Relaxed point defects in Ag2CdGeS4 (Pna21)

Each is one defect in a periodic cell, named by the atoms that it adds and removes. Nearby atoms may have rearranged, and its site needn't be the most stable one. Unless it was free, the lattice is the bulk crystal's, which may come from another functional.

Cr in place of one Ge atom (Ag16Cd8CrGe7S32, charge +2), relaxed in r2SCAN:
64
Lattice="0 8.0412 -6.6386 0 8.0412 6.6386 13.8207 0 0" pbc="T T T"
S 2.235 7.749 -5.97
S 9.174 7.917 -5.922
Ag 2.251 8.108 -3.487
Ag 12.681 6.111 -3.368
Cd 9.079 8.147 -3.37
Ag 5.918 5.982 -3.313
Ge 5.661 10.013 -3.317
Ge 12.597 10.119 -3.34
S 4.649 3.836 -2.656
S 11.559 3.909 -2.629
S 4.638 8.142 -2.636
S 11.556 8.273 -2.621
S 0.893 10.038 -2.581
S 4.619 11.89 -2.604
S 11.597 11.997 -2.626
S 7.747 10.136 -2.533
S 1.227 6.038 -2.324
S 8.21 6.057 -2.232
Ag 4.742 4.063 -0.168
Cd 11.619 4.097 -0.07
Ge 1.235 5.99 -0.085
Cd 4.747 7.927 -0.084
Ag 11.613 8.089 -0.107
Ag 4.598 12.018 -0.099
Cd 11.544 12.095 -0.073
Ag 1.073 1.942 -0.014
Ag 7.952 2.061 0.027
Ge 8.179 6.094 -0.004
Ag 1.087 9.972 -0.049
Ag 7.918 10.083 0.022
Cr 1.236 14.041 -0.013
Ge 8.134 14.109 -0.013
S 2.296 4.148 0.631
S 9.191 4.215 0.696
S 12.976 6.102 0.715
S 2.288 7.818 0.679
S 9.199 7.954 0.721
S 9.151 12.246 0.72
S 2.166 12.268 0.685
S 13.073 14.119 0.728
S 6.09 5.977 0.783
S 6.033 13.988 0.769
S 5.618 2.034 1.092
S 12.596 2.015 1.067
S 5.593 10.025 1.077
S 12.64 10.113 1.082
Cd 2.237 3.943 3.146
Ag 9.13 4.025 3.194
Ag 12.8 6.108 3.245
Ag 2.161 7.937 3.171
Ag 9.099 12.031 3.23
Ag 5.874 5.985 3.329
Cd 9.098 8.115 3.27
Ge 5.644 9.98 3.308
Ge 12.601 10.101 3.318
Cd 2.213 11.955 3.334
S 4.585 8.13 4.038
S 11.586 8.229 4.033
S 0.89 9.937 4.076
S 7.727 10.087 4.104
S 8.18 6.043 4.404
S 1.203 5.991 4.52
Cd 4.824 7.995 6.565
Ag 11.599 8.002 6.562

Cr in place of one Ge atom (Ag16Cd8CrGe7S32, atomic moments summing to 1.8 μB), relaxed in r2SCAN:
64
Lattice="0 8.0412 -6.6386 0 8.0412 6.6386 13.8207 0 0" pbc="T T T"
S 2.276 7.831 -5.948
S 9.18 7.937 -5.935
Ag 2.224 8.07 -3.464
Cd 9.095 8.138 -3.384
Ag 5.866 5.958 -3.346
Ag 12.728 6.102 -3.344
Ge 5.664 10 -3.33
Ge 12.587 10.122 -3.335
S 4.639 3.812 -2.628
S 11.55 3.911 -2.615
S 4.646 8.138 -2.622
S 11.547 8.263 -2.628
S 0.863 10.006 -2.566
S 7.758 10.126 -2.552
S 4.629 11.856 -2.615
S 11.566 11.976 -2.613
S 1.255 6.011 -2.279
S 8.174 6.06 -2.244
Ag 4.713 4.021 -0.126
Cd 11.635 4.107 -0.068
Ge 1.243 5.979 -0.054
Cd 4.727 7.949 -0.073
Ag 11.613 8.064 -0.124
Ag 4.621 12.023 -0.094
Cd 4.712 16.01 -0.058
Ag 1.069 1.933 -0.001
Ag 7.972 2.077 -0.003
Ge 8.159 6.093 -0.016
Ag 1.052 9.983 -0.022
Ag 7.964 10.105 0.004
Cd 11.635 12.178 -0.05
Cr 1.26 14.028 -0.012
Ge 8.144 14.128 -0.021
S 2.278 4.138 0.679
S 9.189 4.229 0.689
S 12.975 6.102 0.738
S 2.277 7.829 0.678
S 9.19 7.941 0.71
S 2.224 12.17 0.709
S 9.181 12.266 0.687
S 6.049 13.997 0.741
S 6.07 5.972 0.77
S 13.013 14.137 0.763
S 5.66 1.992 1.08
S 12.569 2.039 1.075
S 5.65 10.019 1.076
S 12.567 10.09 1.082
Cd 2.19 3.964 3.22
Ag 9.14 4.025 3.197
Ag 2.165 7.979 3.174
Cd 2.196 11.963 3.243
Ag 9.116 12.058 3.196
Ag 5.845 5.966 3.329
Ag 12.812 6.101 3.278
Cd 9.113 8.126 3.264
Ge 5.658 9.983 3.305
Ge 12.592 10.104 3.31
S 4.615 8.139 4.022
S 11.564 8.241 4.022
S 0.867 9.976 4.084
S 7.753 10.107 4.081
S 1.255 5.989 4.428
S 8.169 6.056 4.389
Ag 11.623 8.013 6.545

Cr in place of one Ge atom (Ag16Cd8CrGe7S32, charge -2, atomic moments summing to 3.3 μB), loosely relaxed in r2SCAN:
64
Lattice="0 8.0412 -6.6386 0 8.0412 6.6386 13.8207 0 0" pbc="T T T"
S 9.207 7.903 -5.977
S 2.168 8.109 -5.975
Ag 2.239 7.918 -3.515
Ag 5.819 5.949 -3.419
Cd 9.113 8.101 -3.44
Ge 5.723 9.994 -3.373
Ge 12.568 10.119 -3.286
Ag 12.608 6.013 -3.091
S 4.656 3.806 -2.634
S 4.688 8.144 -2.635
S 0.842 9.929 -2.587
S 7.83 10.119 -2.6
S 4.644 11.792 -2.632
S 11.457 3.799 -2.486
S 11.493 8.297 -2.532
S 11.643 12.023 -2.542
S 1.231 5.949 -2.285
S 8.145 6.06 -2.258
Ag 8.098 2.072 -0.058
Ag 4.751 3.965 -0.106
Ge 1.321 5.966 -0.059
Ag 11.706 7.94 -0.061
Cd 4.747 8.041 -0.077
Ag 8.065 10.067 -0.058
Ag 4.459 12.103 -0.067
Ge 8.087 14.141 -0.06
Ag 0.825 2.074 0.004
Cd 11.664 4.169 0.024
Ge 8.141 6.095 -0.021
Ag 0.784 9.934 -0.036
Cd 11.723 12.35 0.031
Cr 1.264 14.065 -0.002
S 2.305 4.091 0.622
S 2.273 7.891 0.562
S 9.162 12.295 0.618
S 9.189 4.259 0.725
S 6.049 5.998 0.749
S 9.225 7.908 0.71
S 2.104 11.951 0.673
S 5.974 14.05 0.665
S 13.083 6.069 0.854
S 5.783 1.953 1.04
S 5.748 10.084 1.035
S 12.368 2.015 1.131
S 12.339 10.099 1.122
S 12.98 14.168 1.068
Ag 2.151 8.097 3.059
Cd 2.185 11.934 3.137
Ag 9.148 12.141 3.098
Cd 2.174 3.882 3.179
Ag 9.245 4.069 3.264
Ag 5.719 5.962 3.335
Cd 9.144 8.118 3.272
Ge 5.712 10.008 3.266
Ge 12.558 10.065 3.335
Ag 13.13 6.076 3.52
S 11.601 8.141 4.004
S 4.625 8.202 3.97
S 7.822 10.147 4.036
S 0.814 9.982 4.102
S 1.654 6.002 4.307
S 8.099 6.072 4.344
Ag 11.753 7.885 6.48
Cd 4.513 8.04 6.564

Cr in place of one Ge atom (Ag16Cd8CrGe7S32, charge -1, atomic moments summing to 2.6 μB), loosely relaxed in r2SCAN:
64
Lattice="0 8.0412 -6.6386 0 8.0412 6.6386 13.8207 0 0" pbc="T T T"
S 2.24 8.035 -5.976
S 9.174 7.94 -5.939
Ag 2.224 8.014 -3.497
Ag 5.844 5.951 -3.356
Ag 12.762 6.092 -3.377
Cd 9.099 8.128 -3.388
Ge 5.678 9.996 -3.332
Ge 12.571 10.117 -3.33
S 4.638 3.804 -2.622
S 11.543 3.92 -2.607
S 4.649 8.142 -2.614
S 11.538 8.246 -2.629
S 0.84 9.955 -2.579
S 7.775 10.122 -2.553
S 4.629 11.834 -2.62
S 11.571 11.976 -2.593
S 1.272 5.976 -2.27
S 8.155 6.059 -2.245
Ag 4.703 4.002 -0.114
Cd 11.635 4.135 -0.065
Cd 4.711 7.975 -0.061
Ag 11.633 8.045 -0.131
Ag 4.611 12.042 -0.09
Ag 0.974 2.039 -0.026
Ag 7.999 2.091 -0.016
Ge 1.261 5.963 -0.046
Ge 8.142 6.097 -0.014
Ag 0.969 9.879 -0.038
Ag 8.004 10.127 0.002
Cd 11.705 12.27 -0.028
Ge 8.13 14.137 -0.022
Cr 1.423 14.011 0.078
S 2.28 4.13 0.702
S 9.185 4.247 0.7
S 2.276 7.813 0.691
S 9.191 7.935 0.705
S 2.22 11.946 0.682
S 9.201 12.292 0.67
S 6.029 14.021 0.728
S 6.052 5.976 0.766
S 12.992 6.101 0.759
S 13.066 14.193 0.757
S 5.703 1.988 1.081
S 12.495 2.049 1.081
S 5.69 10.026 1.073
S 12.494 10.101 1.079
Ag 9.157 4.035 3.217
Ag 2.136 7.962 3.194
Cd 2.195 11.932 3.181
Ag 9.12 12.073 3.172
Cd 2.156 3.947 3.255
Ag 5.808 5.962 3.334
Ag 12.892 6.091 3.327
Cd 9.121 8.126 3.261
Ge 5.668 9.985 3.302
Ge 12.575 10.11 3.301
S 4.616 8.153 4.015
S 11.564 8.232 4.006
S 0.84 9.977 4.076
S 7.768 10.116 4.073
S 8.144 6.065 4.384
S 1.327 5.959 4.451
Ag 11.627 7.997 6.521
Cd 4.64 8 6.592

Cr in place of one Ge atom (Ag16Cd8CrGe7S32, charge +1, atomic moments summing to 1 μB), relaxed in r2SCAN:
64
Lattice="0 8.0412 -6.6386 0 8.0412 6.6386 13.8207 0 0" pbc="T T T"
S 2.266 7.778 -5.965
S 9.179 7.915 -5.93
Ag 2.222 8.097 -3.484
Ag 12.7 6.122 -3.356
Cd 9.083 8.141 -3.379
Ag 5.896 5.978 -3.33
Ge 5.66 10.009 -3.34
Ge 12.596 10.129 -3.349
S 4.647 3.825 -2.645
S 11.559 3.912 -2.633
S 4.635 8.145 -2.644
S 11.549 8.279 -2.635
S 0.877 10.03 -2.58
S 4.626 11.873 -2.62
S 11.589 11.994 -2.626
S 7.749 10.128 -2.549
S 1.243 6.022 -2.312
S 8.198 6.054 -2.24
Ag 4.732 4.05 -0.149
Cd 11.624 4.102 -0.079
Ge 1.241 5.977 -0.08
Cd 4.743 7.94 -0.095
Ag 11.609 8.085 -0.129
Ag 4.616 12.02 -0.101
Cd 11.604 12.152 -0.062
Ag 1.076 1.926 -0.016
Ag 7.967 2.059 0.015
Ge 8.171 6.09 -0.013
Ag 1.059 9.958 -0.04
Ag 7.941 10.084 0.01
Cr 1.25 14.024 -0.03
Ge 8.138 14.107 -0.022
S 2.286 4.136 0.649
S 9.191 4.218 0.69
S 12.974 6.104 0.706
S 2.289 7.818 0.663
S 9.198 7.943 0.716
S 2.189 12.202 0.683
S 9.17 12.246 0.692
S 13.042 14.129 0.735
S 6.082 5.98 0.773
S 6.04 13.993 0.752
S 5.64 2.008 1.072
S 12.582 2.031 1.061
S 5.621 10.021 1.072
S 12.606 10.1 1.079
Cd 2.212 3.971 3.184
Ag 9.142 4.016 3.196
Ag 12.804 6.105 3.236
Ag 2.162 7.962 3.154
Ag 9.109 12.036 3.205
Ag 5.861 5.978 3.327
Cd 9.107 8.118 3.268
Ge 5.649 9.982 3.304
Ge 12.606 10.104 3.312
Cd 2.214 11.965 3.258
S 4.596 8.133 4.02
S 11.582 8.234 4.023
S 0.888 9.964 4.077
S 7.739 10.094 4.09
S 8.177 6.044 4.392
S 1.222 6.001 4.453
Ag 11.603 8.012 6.539
Cd 4.747 7.976 6.569
